Relaxed structures from a DFT study of Mo on Al's site in Al7BN8 (Cm)

They can include metastable forms and reference structures, such as a clean host or a free molecule. Learned potentials proposed many of the starting structures, and made any amorphous part.

A periodic cell (Al104B15MoN120, atomic moments summing to 1 μB), relaxed in r2SCAN:
240
Lattice="9.7746 -9.1373 5.2844 -9.7746 -9.1373 -5.2844 4.8652 -9.1373 -10.5552" pbc="T T T"
Al 0.061 -22.855 -13.134
Al 0.062 -19.789 -13.131
N -1.856 -19.686 -13.079
Al -4.817 -16.734 -13.122
Al 0.056 -16.749 -13.097
Al 0.044 -13.7 -13.14
N -1.846 -16.941 -12.866
N 0.811 -21.322 -12.288
N 0.649 -18.28 -12.264
N -4.225 -15.22 -12.268
N 0.808 -15.219 -12.283
B -2.456 -18.293 -12.209
Al -2.383 -15.202 -12.236
N 2.972 -21.319 -10.675
N 2.967 -15.225 -10.676
N -1.916 -12.174 -10.672
N -1.923 -18.304 -10.625
Al -4.895 -15.224 -10.554
Al 4.866 -15.225 -10.552
Al -0.015 -12.177 -10.557
N 3.133 -24.359 -10.537
Al 0.119 -21.322 -10.531
Al -0.022 -18.282 -10.548
N 3.126 -18.272 -10.533
N -1.757 -15.215 -10.508
Al 0.117 -15.222 -10.523
N 3.126 -12.178 -10.536
N 5.487 -25.883 -9.621
Al 2.489 -22.874 -9.643
N 5.498 -22.805 -9.631
N 0.608 -19.776 -9.631
Al 2.488 -19.764 -9.644
N 5.487 -19.815 -9.633
N 0.601 -16.778 -9.637
Al 2.483 -16.783 -9.646
N -4.281 -16.724 -9.636
Al -2.399 -16.72 -9.635
N 5.487 -16.72 -9.633
N -4.28 -13.725 -9.635
Al -2.4 -13.726 -9.632
N 0.607 -13.672 -9.634
Al 2.487 -13.667 -9.644
N 5.487 -13.727 -9.635
N 0.611 -10.68 -9.64
Al 2.492 -10.684 -9.647
N 5.494 -10.627 -9.632
Al 4.957 -22.85 -7.854
Al 0.067 -19.811 -7.855
Al 4.949 -19.78 -7.855
Al 4.949 -16.76 -7.856
Al 0.065 -16.74 -7.857
Al 9.836 -16.74 -7.851
Al -4.819 -13.692 -7.858
Al 0.067 -13.712 -7.857
Al 4.951 -13.692 -7.856
Al -4.816 -10.672 -7.87
Al 0.072 -10.645 -7.862
N 3.037 -22.968 -7.799
N 7.909 -22.688 -7.779
N 7.915 -19.91 -7.794
Al 9.833 -19.806 -7.85
N 3.033 -19.672 -7.8
N 3.031 -16.876 -7.803
N -1.851 -16.624 -7.793
N 7.918 -16.624 -7.796
N -1.851 -13.823 -7.792
N 7.917 -13.833 -7.795
N 3.034 -13.577 -7.802
N -6.733 -10.797 -7.821
N 3.033 -10.78 -7.803
Al 4.95 -10.668 -7.849
N -1.843 -10.53 -7.803
N 3.036 -7.486 -7.794
N 0.656 -21.321 -6.991
Al 2.497 -21.322 -6.983
N 5.698 -21.31 -7.008
B 7.328 -21.302 -6.985
N 10.417 -21.322 -6.99
N 0.817 -18.274 -7.016
B 2.448 -18.275 -7.001
N 5.538 -18.269 -6.992
Al 7.379 -18.267 -6.976
N 10.589 -18.273 -7.006
N -4.066 -15.225 -7.016
B -2.435 -15.226 -6.996
N 0.654 -15.226 -6.998
Al 2.494 -15.227 -6.99
N 5.703 -15.226 -7.014
B 7.334 -15.229 -6.994
N 10.425 -15.229 -6.987
B -7.318 -12.188 -7.007
N -4.229 -12.178 -6.996
Al -2.386 -12.175 -6.981
N 0.82 -12.177 -7.019
B 2.449 -12.176 -7.003
N 5.538 -12.183 -6.991
Al 7.38 -12.19 -6.973
N -4.048 -9.136 -7.043
B -2.426 -9.134 -7.013
N 0.653 -9.134 -6.991
Al 2.496 -9.135 -6.978
N 5.693 -9.145 -6.991
N 2.977 -18.275 -5.405
N 12.756 -18.267 -5.393
N -1.908 -15.228 -5.399
N 7.865 -15.229 -5.397
N -6.786 -12.197 -5.408
N 2.974 -12.174 -5.409
N -1.925 -9.131 -5.398
N 2.979 -6.089 -5.395
N 3.132 -21.322 -5.258
Al 5.008 -21.317 -5.254
Al 0.125 -18.274 -5.259
Al 4.878 -18.27 -5.278
N 8.02 -18.269 -5.25
Al 9.897 -18.269 -5.25
Al -0.01 -15.226 -5.282
N 3.133 -15.226 -5.267
Al 5.011 -15.227 -5.258
Al 9.765 -15.228 -5.271
Al -4.886 -12.19 -5.278
N -1.747 -12.182 -5.257
Al 0.127 -12.178 -5.264
Al 4.875 -12.183 -5.275
N -6.548 -9.237 -5.329
Al -4.684 -9.182 -5.287
Al -9.752 -9.121 -5.277
Al -0.014 -9.131 -5.277
N 3.127 -9.133 -5.25
Al 0.116 -6.091 -5.254
N 8.016 -12.188 -5.246
Al 5.002 -9.14 -5.24
N 0.61 -19.821 -4.357
Al 2.491 -19.831 -4.376
N 5.496 -19.768 -4.36
Al 7.378 -19.758 -4.362
Al -2.39 -16.783 -4.367
N 5.499 -16.773 -4.359
Al 7.38 -16.779 -4.362
N 0.611 -16.724 -4.365
Al 2.492 -16.718 -4.381
N 10.389 -16.723 -4.352
Al 12.272 -16.713 -4.359
N -4.27 -13.685 -4.358
Al -2.39 -13.673 -4.37
N 0.609 -13.726 -4.37
Al 2.488 -13.728 -4.392
N 5.499 -13.681 -4.359
Al 7.378 -13.679 -4.361
Al -7.274 -10.661 -4.368
Al -2.375 -10.701 -4.355
N 0.604 -10.63 -4.358
Al 2.489 -10.624 -4.365
N -4.345 -7.609 -4.362
Al -2.422 -7.579 -4.363
N 0.605 -7.636 -4.356
Al 2.488 -7.643 -4.364
N 0.607 -4.543 -4.356
Al 2.491 -4.536 -4.366
N 10.382 -13.732 -4.348
N -4.248 -10.707 -4.348
N 5.487 -10.691 -4.346
Al 7.369 -10.71 -4.337
Mo -7.064 -7.599 -4.312
Al 0.074 -16.757 -2.586
Al 9.849 -16.759 -2.575
Al 4.957 -16.735 -2.583
N 3.035 -13.802 -2.57
Al 0.068 -13.682 -2.593
Al 4.954 -13.716 -2.583
Al 9.843 -13.694 -2.571
Al 0.079 -10.668 -2.575
Al 4.951 -10.648 -2.571
Al 0.066 -7.599 -2.58
Al 4.957 -7.623 -2.574
Al 0.073 -4.577 -2.577
N -1.84 -16.875 -2.525
N 7.933 -16.872 -2.518
N 3.04 -16.631 -2.544
N -1.845 -13.575 -2.526
N 7.925 -13.583 -2.513
N -1.835 -10.784 -2.516
N 7.923 -10.792 -2.504
N 3.034 -10.527 -2.52
N 3.039 -7.735 -2.521
N -1.859 -7.486 -2.526
N -1.843 -4.692 -2.521
N 3.038 -4.446 -2.521
N 0.81 -15.215 -1.762
B 2.439 -15.182 -1.774
N 0.67 -18.267 -1.714
Al 2.504 -18.285 -1.744
Al -2.373 -15.226 -1.706
N 5.544 -15.228 -1.711
Al 7.383 -15.228 -1.699
N 10.593 -15.227 -1.725
B 12.225 -15.226 -1.708
B -2.424 -12.183 -1.717
N 0.663 -12.181 -1.715
Al 2.504 -12.177 -1.706
N 5.708 -12.184 -1.732
B 7.339 -12.185 -1.708
Al -2.38 -9.139 -1.701
N 0.823 -9.13 -1.736
B 2.455 -9.13 -1.718
N 5.544 -9.136 -1.711
Al 7.386 -9.138 -1.696
B -2.429 -6.084 -1.716
N 0.658 -6.09 -1.714
Al 2.5 -6.092 -1.702
Al -2.382 -3.043 -1.705
N 0.827 -3.043 -1.736
N 2.982 -15.101 -0.275
N 7.866 -12.184 -0.111
N 2.984 -9.129 -0.12
Al 0.148 -15.208 0.012
Al 4.865 -15.198 0.008
N 8.006 -15.234 0.035
Al 0.007 -12.176 0.003
N 3.146 -12.161 0.022
Al 5.02 -12.173 0.026
Al 9.765 -12.182 0.008
Al 0.137 -9.131 0.023
Al 4.884 -9.134 0.006
N 8.024 -9.136 0.029
N 3.141 -6.092 0.023
Al 5.019 -6.093 0.026
Al 0.136 -3.04 0.022
Al 2.516 -13.652 0.92
N 5.503 -13.72 0.927
Al 7.381 -13.734 0.921
Al 2.502 -10.68 0.916
N 5.506 -10.628 0.927
Al 7.386 -10.625 0.919
Al 2.503 -7.58 0.915
N 5.504 -7.639 0.925
Al 2.503 -4.606 0.916
Al 9.85 -10.644 2.708
N 7.935 -10.533 2.764
B 7.354 -9.133 3.565

A periodic cell (Al104B15MoN120, charge +2, atomic moments summing to 0.9 μB), relaxed in r2SCAN:
240
Lattice="9.7746 -9.1373 5.2844 -9.7746 -9.1373 -5.2844 4.8652 -9.1373 -10.5552" pbc="T T T"
N -1.667 -16.393 -13.249
Al 0.07 -22.862 -13.137
Al 0.072 -19.787 -13.114
Al -4.797 -16.759 -13.091
Al 0.07 -13.645 -13.131
N -1.891 -19.691 -13.018
N 0.804 -21.32 -12.288
N 0.624 -18.243 -12.293
N -4.224 -15.223 -12.273
N 0.846 -15.162 -12.278
Al -2.403 -15.023 -12.229
B -2.581 -18.7 -12.041
N 2.969 -21.326 -10.675
N -1.942 -18.347 -10.696
N 2.973 -15.217 -10.675
N -1.912 -12.166 -10.675
Al -0.013 -18.285 -10.567
Al -0.013 -12.166 -10.554
N 3.148 -24.375 -10.529
Al 0.123 -21.333 -10.528
N 3.115 -18.272 -10.538
Al -4.902 -15.222 -10.55
N -1.757 -15.22 -10.535
Al 0.124 -15.212 -10.531
N 3.13 -12.171 -10.53
N 0.582 -16.781 -9.655
Al 2.478 -16.779 -9.651
Al -2.413 -16.717 -9.658
N 5.547 -25.913 -9.617
Al 2.489 -22.88 -9.643
N 5.505 -22.816 -9.631
N 0.598 -19.774 -9.645
Al 2.485 -19.766 -9.645
N 5.487 -19.818 -9.637
N -4.284 -16.73 -9.646
N 5.486 -16.724 -9.634
N -4.275 -13.727 -9.64
Al -2.394 -13.719 -9.627
N 0.603 -13.667 -9.636
Al 2.484 -13.663 -9.642
N 5.489 -13.729 -9.632
N 0.606 -10.672 -9.635
Al 2.476 -10.686 -9.646
N 5.496 -10.633 -9.627
Al 4.94 -22.841 -7.855
Al 0.076 -19.808 -7.857
Al 4.947 -19.776 -7.858
Al 9.837 -19.782 -7.851
Al 4.943 -16.765 -7.86
Al 0.061 -16.742 -7.866
Al 9.837 -16.732 -7.852
Al -4.819 -13.691 -7.861
Al 0.067 -13.715 -7.858
Al 4.94 -13.715 -7.858
Al -4.812 -10.68 -7.879
Al 4.91 -10.721 -7.864
Al 0.066 -10.647 -7.86
N 3.036 -22.972 -7.799
N 7.925 -22.592 -7.789
N 7.919 -19.881 -7.797
N 3.03 -19.669 -7.805
N 3.025 -16.876 -7.81
N -1.855 -16.633 -7.821
N 7.919 -16.618 -7.795
N -1.85 -13.826 -7.797
N 7.927 -13.85 -7.803
N 3.027 -13.579 -7.799
N -6.729 -10.788 -7.817
N 3.021 -10.788 -7.801
N -1.85 -10.528 -7.803
N 3.07 -7.509 -7.8
N 0.66 -21.321 -6.998
Al 2.499 -21.317 -6.984
N 5.699 -21.307 -7.017
B 7.342 -21.263 -7.004
N 10.432 -21.285 -6.981
N 0.816 -18.272 -7.023
B 2.445 -18.272 -7.008
N 5.535 -18.268 -6.994
Al 7.373 -18.255 -6.976
N 10.598 -18.258 -7.005
B 7.334 -15.251 -6.999
N -4.066 -15.225 -7.023
B -2.439 -15.224 -7.004
N 0.65 -15.232 -7.003
Al 2.489 -15.232 -6.99
N 5.703 -15.236 -7.015
N 10.431 -15.227 -6.981
Al 7.367 -12.275 -6.951
B -7.321 -12.188 -7.013
N -4.23 -12.178 -6.995
Al -2.388 -12.178 -6.983
N 0.813 -12.181 -7.015
B 2.437 -12.191 -6.995
N 5.533 -12.203 -6.989
N 5.728 -9.213 -6.971
N -4.064 -9.139 -7.048
B -2.426 -9.142 -7.026
N 0.652 -9.135 -6.994
Al 2.488 -9.143 -6.98
N 2.977 -18.273 -5.408
N 12.759 -18.265 -5.384
N -1.907 -15.23 -5.409
N 7.864 -15.237 -5.396
N -6.785 -12.184 -5.394
N 2.969 -12.181 -5.403
N -1.928 -9.145 -5.402
N 2.978 -6.091 -5.399
N 3.139 -21.321 -5.26
Al 5.016 -21.314 -5.26
Al 0.129 -18.271 -5.264
Al 4.876 -18.273 -5.282
N 8.02 -18.267 -5.254
Al 9.893 -18.266 -5.253
Al -0.01 -15.232 -5.287
N 3.133 -15.226 -5.266
Al 5.01 -15.232 -5.263
Al 9.762 -15.232 -5.271
Al -4.885 -12.197 -5.281
N -1.757 -12.185 -5.256
Al 0.119 -12.184 -5.26
Al 4.864 -12.195 -5.271
N -6.587 -9.194 -5.301
Al -4.643 -9.167 -5.287
Al -0.015 -9.14 -5.28
N 3.118 -9.14 -5.253
Al 0.132 -6.085 -5.261
N 8.016 -12.205 -5.241
Al 4.974 -9.151 -5.203
N 0.618 -19.817 -4.361
Al 2.497 -19.829 -4.385
N 5.498 -19.767 -4.362
Al 7.377 -19.755 -4.366
Al -2.389 -16.781 -4.373
N 5.495 -16.777 -4.362
Al 7.375 -16.785 -4.366
N 0.617 -16.724 -4.362
Al 2.494 -16.718 -4.39
Al 12.261 -16.72 -4.354
N -4.267 -13.683 -4.359
Al -2.388 -13.681 -4.372
N 0.605 -13.734 -4.365
Al 2.482 -13.737 -4.388
N 5.497 -13.686 -4.361
Al 7.378 -13.698 -4.353
N 10.387 -13.739 -4.352
Al -2.383 -10.707 -4.353
N 0.598 -10.636 -4.359
Al 2.477 -10.632 -4.363
Mo -7.1 -7.607 -4.373
N -4.283 -7.581 -4.406
Al -2.362 -7.577 -4.388
N 0.596 -7.639 -4.362
Al 2.48 -7.644 -4.363
N 0.614 -4.537 -4.362
Al 2.494 -4.529 -4.366
N 10.389 -16.724 -4.348
Al 7.367 -10.755 -4.301
Al -7.285 -10.685 -4.349
N -4.284 -10.697 -4.341
N 5.492 -10.702 -4.343
Al 0.075 -16.758 -2.592
Al 9.844 -16.763 -2.575
Al 4.966 -16.733 -2.593
Al 0.068 -13.683 -2.59
Al 4.961 -13.707 -2.59
Al 9.852 -13.696 -2.574
Al 0.073 -10.667 -2.576
Al 4.947 -10.647 -2.564
Al 0.067 -7.599 -2.58
Al 4.955 -7.622 -2.573
Al -4.653 -7.537 -2.588
Al 0.086 -4.574 -2.582
N -1.833 -16.871 -2.526
N 7.927 -16.88 -2.52
N 3.042 -16.613 -2.527
N 3.035 -13.826 -2.544
N -1.845 -13.58 -2.521
N 7.934 -13.581 -2.516
N -1.85 -10.785 -2.514
N 7.931 -10.79 -2.498
N 3.033 -10.531 -2.524
N 3.037 -7.736 -2.526
N -1.867 -7.48 -2.533
N -1.828 -4.673 -2.517
N 3.036 -4.435 -2.517
Al 2.502 -18.286 -1.776
B 2.449 -15.188 -1.806
N 0.674 -18.265 -1.709
Al -2.372 -15.231 -1.703
N 0.837 -15.222 -1.746
N 5.559 -15.221 -1.739
Al 7.4 -15.225 -1.712
N 10.605 -15.234 -1.734
B 12.232 -15.221 -1.703
B -2.424 -12.189 -1.714
N 0.66 -12.183 -1.715
Al 2.499 -12.172 -1.707
N 5.711 -12.183 -1.733
B 7.346 -12.186 -1.704
Al -2.379 -9.135 -1.705
N 0.819 -9.132 -1.737
B 2.454 -9.128 -1.718
N 5.545 -9.135 -1.714
Al 7.386 -9.133 -1.698
N 0.659 -6.089 -1.717
Al 2.501 -6.092 -1.703
B -2.408 -6.042 -1.704
Al -2.37 -3.023 -1.703
N 0.832 -3.036 -1.736
N 3.032 -15.128 -0.191
N 7.872 -12.176 -0.115
N 2.986 -9.123 -0.127
Al 0.146 -15.203 0.007
Al 4.959 -15.171 -0.025
N 8.022 -15.217 0.02
Al 0.003 -12.174 0
Al 5.031 -12.158 0.024
Al 9.772 -12.176 0.002
N 3.153 -12.15 0.013
Al 0.132 -9.131 0.022
Al 4.886 -9.126 0.005
N 8.029 -9.13 0.024
Al 0.006 -6.091 0.002
N 3.145 -6.09 0.02
Al 5.021 -6.092 0.022
Al 0.135 -3.054 0.016
Al -0.003 -0.021 -0.007
N 5.516 -13.706 0.934
Al 7.406 -13.721 0.923
Al 2.51 -13.593 0.934
Al 2.504 -10.661 0.912
N 5.512 -10.619 0.927
Al 7.392 -10.616 0.916
Al 2.501 -7.577 0.912
N 5.507 -7.634 0.926
Al 2.503 -4.615 0.914
Al 9.854 -10.644 2.697
N 7.944 -10.518 2.762
B 7.356 -9.124 3.554

A periodic cell (Al41B6MoN48, charge -2, atomic moments summing to 2.5 μB), relaxed in r2SCAN:
96
Lattice="9.7657 0 0.0055 4.8829 -9.1373 0.0027 -0.0177 0 -10.5579" pbc="T T T"
Al 4.871 -9.105 -10.532
Al 5.007 -6.073 -10.532
N 12.866 -6.084 -10.518
Al 9.699 -6.026 -10.547
Al 4.863 -3.035 -10.532
N 7.992 -3.042 -10.501
Al 9.861 -3.028 -10.51
Al 4.999 -0.018 -10.539
N 5.428 -7.607 -9.618
N 10.284 -7.584 -9.62
Al 12.214 -7.566 -9.616
Al 2.48 -4.59 -9.626
Al 7.393 -4.625 -9.582
N 10.376 -4.558 -9.618
N 5.473 -4.527 -9.625
Al 7.37 -1.551 -9.616
Al 2.477 -1.47 -9.626
N 5.497 -1.543 -9.611
N 10.358 -1.478 -9.618
Mo 7.58 -7.429 -9.502
Al 9.751 -4.577 -7.859
Al 4.964 -7.596 -7.839
Al 9.771 -7.593 -7.79
N 12.782 -7.471 -7.772
N 3.032 -4.704 -7.781
Al 4.961 -4.566 -7.844
N 7.91 -1.58 -7.782
N 3.02 -1.453 -7.777
Al 4.928 -1.493 -7.84
Al 9.819 -1.53 -7.835
N 7.866 -4.259 -7.707
N 7.923 -7.925 -7.468
Al 7.411 -6.085 -7.114
N 10.417 -9.128 -6.962
Al 12.248 -9.107 -6.956
N 5.537 -6.077 -6.981
N 10.588 -6.072 -6.985
B 12.209 -6.079 -6.985
Al 2.473 -3.072 -6.973
N 10.398 -3.058 -6.983
N 5.668 -3.006 -6.989
B 7.325 -2.987 -6.975
N 0.789 -0.022 -6.971
B 2.439 -0.045 -6.901
N 12.744 -6.087 -5.373
N 7.842 -2.984 -5.374
Al 9.729 -9.133 -5.252
Al 4.88 -6.08 -5.278
N 7.994 -6.06 -5.294
Al 9.735 -3.042 -5.268
N 2.953 -0.071 -5.286
N 12.878 -9.12 -5.22
Al 9.861 -6.076 -5.249
N 3.104 -3.052 -5.239
Al 4.979 -3.021 -5.248
Al 0.103 -0.001 -5.232
N 5.484 -7.581 -4.358
Al 7.371 -7.574 -4.406
N 5.472 -4.57 -4.364
Al 7.353 -4.562 -4.428
Al 2.482 -4.543 -4.354
N 10.363 -7.624 -4.348
Al 12.241 -7.628 -4.347
N 10.374 -4.535 -4.348
Al 2.459 -1.587 -4.314
N 10.344 -1.554 -4.324
N 5.479 -1.487 -4.327
Al 7.357 -1.471 -4.33
Al 4.95 -7.605 -2.579
Al 9.815 -7.583 -2.569
N 7.907 -7.478 -2.578
N 7.902 -4.617 -2.627
Al 9.813 -4.563 -2.576
Al 4.94 -4.534 -2.583
Al 4.93 -1.521 -2.554
N 12.798 -7.726 -2.508
N 3.029 -4.439 -2.514
N 3.013 -1.67 -2.502
Al 9.819 -1.499 -2.546
N 7.907 -1.376 -2.486
N 5.672 -6.061 -1.768
B 7.335 -6.017 -1.804
N 5.529 -9.116 -1.706
Al 7.374 -9.106 -1.703
N 10.59 -9.119 -1.733
B 12.214 -9.126 -1.706
N 10.425 -6.074 -1.713
Al 12.259 -6.079 -1.686
B 2.447 -3.029 -1.692
N 5.532 -3.03 -1.699
Al 7.377 -3.049 -1.676
N 10.571 -3.034 -1.712
N 7.883 -5.892 -0.412
N 12.734 -9.118 -0.097
N 2.977 -3.054 -0.107
N 3.193 -0.114 -0.052

A periodic cell (Al41B6MoN48, charge +3), relaxed in HSE06:
96
Lattice="9.7657 0 0.0055 4.8829 -9.1373 0.0027 -0.0177 0 -10.5579" pbc="T T T"
Al 5.118 -0.007 -10.552
N 8.043 -9.122 -10.53
Al 9.865 -6.059 -10.516
N 12.935 -6.097 -10.543
N 8.019 -3.039 -10.544
Al 9.898 -3.045 -10.532
N 7.942 -6.048 -10.405
N 5.562 -7.625 -9.624
Mo 7.466 -7.573 -9.598
N 10.41 -7.591 -9.643
Al 12.297 -7.585 -9.644
Al 2.521 -4.605 -9.634
N 10.407 -4.569 -9.608
N 5.506 -4.539 -9.639
N 5.469 -1.55 -9.627
Al 7.365 -1.552 -9.64
Al 2.47 -1.539 -9.613
N 10.372 -1.482 -9.623
Al 7.369 -4.424 -9.545
N 8.058 -7.444 -7.918
Al 4.955 -4.581 -7.853
Al 9.794 -1.578 -7.855
Al 4.959 -7.63 -7.779
Al 9.987 -7.571 -7.848
N 12.83 -7.517 -7.802
N 3.054 -4.724 -7.79
Al 9.849 -4.545 -7.837
N 7.927 -4.344 -7.752
N 7.897 -1.645 -7.797
Al 4.958 -1.513 -7.838
N 3.001 -1.421 -7.745
N 10.406 -9.122 -6.999
N 5.56 -6.101 -6.998
N 10.633 -6.06 -6.997
B 12.24 -6.06 -6.966
Al 7.38 -5.944 -6.96
N 5.698 -3.043 -7.014
B 7.337 -3.015 -6.983
N 10.428 -3.047 -6.973
N 0.841 -0.075 -6.983
Al 7.373 -0.013 -6.978
Al 2.491 -3.124 -6.949
B 2.314 -0.415 -6.786
N 12.74 -6.101 -5.401
N 7.852 -3.03 -5.399
N 2.945 -0.088 -5.429
Al 4.866 -6.096 -5.279
N 8.017 -6.103 -5.272
Al 9.897 -6.094 -5.254
Al 5.002 -3.053 -5.261
Al 9.75 -3.053 -5.261
Al 4.873 -0.026 -5.287
N 7.993 -0.012 -5.254
N 3.126 -3.073 -5.237
Al 0.082 -0.033 -5.223
Al 7.345 -7.617 -4.462
N 10.344 -7.655 -4.368
Al 12.233 -7.657 -4.379
N 5.481 -7.609 -4.381
Al 2.479 -4.557 -4.357
N 5.491 -4.602 -4.373
Al 7.365 -4.585 -4.42
N 5.476 -1.508 -4.359
Al 7.356 -1.495 -4.358
N 10.364 -4.554 -4.347
Al 2.476 -1.623 -4.314
N 10.369 -1.564 -4.33
Al 4.919 -7.655 -2.615
Al 9.84 -7.594 -2.593
N 7.882 -7.455 -2.581
N 7.887 -4.754 -2.56
Al 9.841 -4.594 -2.579
Al 4.926 -4.528 -2.612
Al 4.959 -1.541 -2.584
Al 9.822 -1.527 -2.564
N 12.783 -7.757 -2.527
N 3.022 -4.438 -2.507
N 3.036 -1.652 -2.489
N 7.908 -1.398 -2.511
B 7.224 -6.095 -2.172
Al 7.365 -9.135 -1.758
N 10.585 -9.134 -1.755
N 5.733 -6.1 -1.817
B 7.338 -0.005 -1.755
N 5.541 -9.131 -1.709
N 10.414 -6.097 -1.697
Al 12.266 -6.101 -1.706
B 2.445 -3.059 -1.711
N 5.538 -3.054 -1.717
Al 7.368 -3.059 -1.704
N 10.583 -3.055 -1.726
N 2.985 -3.04 -0.113
N 7.862 0 -0.125
Al 5.049 -6.035 -0.038
Al 4.883 -3.041 -0.006
Al 9.742 -0.042 -0.02

A periodic cell (Al41B6MoN48, charge +2, net moment 1 μB), relaxed in HSE06:
96
Lattice="9.7657 0 0.0055 4.8829 -9.1373 0.0027 -0.0177 0 -10.5579" pbc="T T T"
N 12.905 -6.103 -10.535
Al 9.886 -3.053 -10.538
N 8.013 -3.031 -10.54
Mo 7.503 -7.617 -9.651
N 10.369 -7.595 -9.677
Al 12.271 -7.592 -9.654
N 5.526 -7.649 -9.623
Al 2.492 -4.62 -9.639
N 5.498 -4.555 -9.634
N 10.372 -4.593 -9.623
Al 7.369 -4.483 -9.627
Al 2.461 -1.555 -9.62
N 5.466 -1.564 -9.621
Al 7.36 -1.559 -9.636
N 10.367 -1.502 -9.623
N 8.098 -7.251 -7.996
Al 9.968 -7.552 -7.869
Al 4.951 -4.582 -7.856
Al 9.789 -1.575 -7.858
Al 4.964 -7.629 -7.81
N 12.813 -7.504 -7.801
N 3.046 -4.722 -7.798
Al 9.828 -4.551 -7.849
N 7.908 -4.326 -7.786
N 7.892 -1.63 -7.794
Al 4.952 -1.512 -7.837
N 2.994 -1.416 -7.739
N 10.392 -9.109 -7.011
Al 12.246 -9.136 -6.974
N 5.542 -6.1 -6.989
N 10.636 -6.057 -7
B 12.237 -6.072 -6.973
Al 2.484 -3.132 -6.951
N 10.42 -3.052 -6.982
N 5.691 -3.041 -7.013
B 7.331 -3.016 -7.001
N 0.844 -0.075 -6.977
Al 7.359 -5.903 -6.95
B 2.302 -0.431 -6.767
N 12.745 -6.106 -5.395
N 7.849 -3.043 -5.399
N 2.942 -0.082 -5.425
Al 4.871 -6.1 -5.267
N 8.018 -6.098 -5.263
Al 9.899 -6.095 -5.255
Al 5.011 -3.063 -5.254
Al 9.745 -3.059 -5.266
Al 4.869 -0.022 -5.291
N 7.996 -0.01 -5.256
N 3.13 -3.078 -5.243
Al 0.089 -0.023 -5.213
N 10.351 -7.659 -4.372
Al 12.242 -7.659 -4.367
N 5.489 -7.607 -4.362
Al 7.358 -7.594 -4.398
Al 2.49 -4.562 -4.352
N 5.495 -4.607 -4.356
Al 7.374 -4.599 -4.365
N 10.375 -4.552 -4.355
N 5.48 -1.507 -4.366
Al 7.362 -1.501 -4.363
Al 2.479 -1.63 -4.318
N 10.37 -1.568 -4.336
Al 4.951 -7.636 -2.585
Al 9.839 -7.61 -2.592
Al 4.955 -4.557 -2.583
Al 9.843 -4.587 -2.584
Al 4.964 -1.551 -2.588
Al 9.827 -1.529 -2.564
N 12.801 -7.763 -2.521
N 7.912 -7.491 -2.539
N 7.917 -4.708 -2.532
N 3.038 -4.445 -2.507
N 3.043 -1.677 -2.505
N 7.915 -1.394 -2.518
N 5.717 -6.099 -1.75
B 7.326 -6.071 -1.81
Al 2.488 -0.022 -1.774
N 5.715 -0.01 -1.762
B 7.347 -0.009 -1.751
N 10.441 -6.101 -1.736
Al 12.279 -6.106 -1.708
B 2.452 -3.074 -1.715
N 5.546 -3.053 -1.711
N 10.596 -3.058 -1.727
Al 7.383 -3.049 -1.705
N 0.661 -0.007 -1.709
N 7.9 -6.022 -0.195
N 2.982 -3.061 -0.11
N 7.858 -0.008 -0.123
Al 5.026 -6.075 0.001
Al 9.827 -6.062 -0.026
Al 4.883 -3.061 -0.002
N 3.171 -0.057 -0.016
Al 5.116 -0.033 -0.006
Al 9.747 -0.035 -0.006

A periodic cell (Al41B6MoN48, charge +1, net moment 2 μB), relaxed in HSE06:
96
Lattice="9.7657 0 0.0055 4.8829 -9.1373 0.0027 -0.0177 0 -10.5579" pbc="T T T"
Al 4.997 -6.083 -10.549
N 12.88 -6.104 -10.528
N 8.015 -3.033 -10.538
Al 9.89 -3.042 -10.538
N 5.507 -7.634 -9.637
Mo 7.546 -7.649 -9.629
N 10.271 -7.591 -9.632
Al 12.222 -7.58 -9.637
Al 2.491 -4.609 -9.641
N 10.375 -4.586 -9.629
N 5.481 -4.548 -9.634
Al 7.355 -4.49 -9.631
Al 2.468 -1.553 -9.633
N 5.496 -1.564 -9.63
Al 7.378 -1.558 -9.632
N 10.365 -1.491 -9.632
Al 4.948 -4.582 -7.851
Al 9.836 -4.556 -7.851
Al 4.954 -1.519 -7.852
Al 4.944 -7.61 -7.842
Al 9.877 -7.622 -7.802
N 12.786 -7.493 -7.803
N 3.032 -4.708 -7.796
N 7.917 -4.442 -7.797
N 7.917 -1.66 -7.791
Al 9.833 -1.539 -7.846
N 3.03 -1.394 -7.796
N 7.941 -7.758 -7.675
N 5.537 -6.097 -6.993
N 10.596 -6.082 -7.004
B 12.22 -6.081 -6.985
Al 2.497 -3.057 -6.979
N 5.708 -3.049 -7.015
B 7.332 -3.039 -6.989
N 10.425 -3.047 -6.991
N 0.824 -0.005 -7.008
N 5.548 -0.014 -6.986
Al 7.387 -0.012 -6.974
Al 7.37 -6.056 -6.94
B 2.439 -0.033 -6.945
N 12.74 -6.096 -5.405
N 7.856 -3.047 -5.408
N 2.972 -0.019 -5.389
Al 4.872 -6.095 -5.274
N 3.137 -3.053 -5.26
Al 5.013 -3.051 -5.26
Al 9.757 -3.047 -5.277
Al 4.876 -0.011 -5.271
N 8.019 -0.002 -5.253
N 8.021 -6.088 -5.236
Al 9.899 -6.088 -5.245
Al 0.127 -0.004 -5.25
Al 12.257 -7.651 -4.368
N 5.496 -7.591 -4.356
Al 7.374 -7.585 -4.366
N 10.374 -7.644 -4.359
N 5.492 -4.597 -4.359
Al 7.371 -4.594 -4.367
Al 2.496 -4.54 -4.37
N 10.381 -4.54 -4.356
Al 2.488 -1.576 -4.367
N 10.374 -1.554 -4.351
N 5.498 -1.505 -4.36
Al 7.378 -1.492 -4.367
Al 4.956 -7.627 -2.582
Al 9.841 -7.603 -2.583
Al 4.954 -4.551 -2.584
Al 9.844 -4.577 -2.584
Al 4.96 -1.544 -2.589
Al 9.838 -1.517 -2.576
N 12.805 -7.752 -2.518
N 7.919 -7.484 -2.514
N 7.918 -4.692 -2.529
N 3.038 -4.441 -2.52
N 3.04 -1.673 -2.527
N 7.923 -1.387 -2.516
B 7.328 -6.058 -1.767
Al 2.489 -0.023 -1.763
N 5.723 -0.002 -1.759
N 5.71 -6.086 -1.745
N 10.436 -6.092 -1.725
Al 12.276 -6.096 -1.707
B 2.456 -3.062 -1.73
N 5.547 -3.046 -1.713
Al 7.386 -3.039 -1.703
N 10.597 -3.049 -1.733
N 0.659 -0.002 -1.713
B 7.346 0 -1.746
N 7.879 -6.005 -0.188
N 12.727 -9.129 -0.109
N 2.985 -3.064 -0.127
Al 9.793 -6.048 -0.02
Al 4.884 -3.054 -0.002
N 3.188 -0.098 -0.034
Al 5.096 -0.041 -0.007
Al 9.752 -0.004 0.001
